Relaxed structures: Fm-3m Pt(111) on P4/nmm InBi(102)

8 cells of Pt(111) on 1 of InBi(102), with [1-21] along [010]; the film is strained by +1.0% and −1.0% in the plane and +0.2% along its normal. The learned potential PET-MAD placed the film on the substrate, for up to three pairs of terminations. DFT then relaxed up to 6 Å on each side of the interface, with the rest of the substrate held and the rest of the film rigid, and the same atoms of each slab alone.

The strained slab of Fm-3m Pt(111) alone (Pt48), relaxed in r2SCAN+rVV10:
48
Lattice="4.8673 0 0 0 11.0201 0 0 0 25.6" pbc="T T F"
Pt 3.785 0.737 7.17
Pt 1.351 2.114 7.17
Pt 3.785 3.491 7.17
Pt 1.351 4.869 7.17
Pt 3.785 6.247 7.17
Pt 1.351 7.624 7.17
Pt 3.785 9.002 7.17
Pt 1.351 10.379 7.17
Pt 0.506 0.728 9.447
Pt 2.94 2.106 9.447
Pt 0.507 3.483 9.447
Pt 2.941 4.861 9.447
Pt 0.508 6.238 9.447
Pt 2.942 7.616 9.447
Pt 0.508 8.993 9.447
Pt 2.941 10.371 9.447
Pt 2.105 0.722 11.688
Pt 4.538 2.099 11.688
Pt 2.105 3.477 11.688
Pt 4.539 4.854 11.688
Pt 2.106 6.232 11.688
Pt 4.539 7.609 11.688
Pt 2.106 8.987 11.688
Pt 4.539 10.364 11.688
Pt 3.715 0.719 13.925
Pt 1.281 2.096 13.925
Pt 3.715 3.474 13.925
Pt 1.281 4.851 13.925
Pt 3.715 6.229 13.925
Pt 1.281 7.606 13.925
Pt 3.715 8.983 13.925
Pt 1.281 10.361 13.925
Pt 0.465 0.718 16.176
Pt 2.899 2.095 16.176
Pt 0.465 3.473 16.176
Pt 2.899 4.85 16.176
Pt 0.465 6.228 16.176
Pt 2.899 7.605 16.176
Pt 0.465 8.983 16.176
Pt 2.899 10.361 16.176
Pt 2.083 0.721 18.466
Pt 4.517 2.098 18.466
Pt 2.083 3.476 18.466
Pt 4.517 4.853 18.466
Pt 2.083 6.231 18.466
Pt 4.517 7.608 18.466
Pt 2.083 8.986 18.466
Pt 4.517 10.363 18.466
